Relaxed point defects in Se3In2Hg (R3m)

Each is one defect in a periodic cell, named by the atoms that it adds and removes. Nearby atoms may have rearranged, and its site needn't be the most stable one. Unless it was free, the lattice is the bulk crystal's, which may come from another functional.

One Se vacancy (Hg8In16Se23), relaxed in r2SCAN+rVV10:
47
Lattice="2.0947 -10.8843 0 0 4.8375 11.6564 -12.5681 -2.4187 -23.3128" pbc="T T T"
In -10.446 -10.869 -22.243
In -10.495 -3.625 -19.489
In -10.444 -10.869 -19.446
Se -10.512 -6.056 -18.322
Se -8.357 -9.667 -18.249
Hg -8.33 -2.617 -15.229
Hg -8.31 -9.7 -15.046
Se -10.556 -3.806 -14.714
Se -6.17 -10.947 -14.6
Se -8.703 -7.179 -14.609
Se -6.288 -8.452 -11.782
Se -8.367 -4.822 -11.772
Se -10.474 -1.212 -11.809
In -4.198 -9.683 -10.622
In -6.282 -6.037 -10.622
In -8.382 -2.411 -10.618
In -10.478 1.205 -10.645
In -4.2 -9.691 -7.82
In -6.283 -6.037 -7.815
In -8.389 -2.428 -7.814
In -4.199 -2.407 -7.783
Se -6.297 -8.47 -6.647
Se -4.179 -4.844 -6.625
Se -6.309 -1.21 -6.61
Hg -1.45 -8.838 -3.635
Hg -3.988 -4.776 -3.561
Hg -2.155 -0.443 -3.622
Hg -6.454 -1.254 -3.446
Se -4.082 -2.251 -3.063
Se -1.98 -6.306 -2.977
Se -6 1.254 -2.967
Se -4.183 -7.265 -0.096
Se 0.011 -7.313 -0.109
Se -2.118 -3.64 -0.137
Se -4.155 0.006 -0.081
In -0.008 -4.852 0.963
In -2.091 -1.243 1.065
In -4.192 2.421 1.074
In -0.003 -4.852 3.753
In -2.077 -1.221 3.86
Se 0.009 -7.227 5.016
Se -2.074 -3.664 5.003
Se 0.005 0.01 5.041
Hg 1.397 -3.957 8.029
Hg -0.028 0.177 8.209
Se -0.217 2.667 8.702
Se 2.065 -6.028 11.578
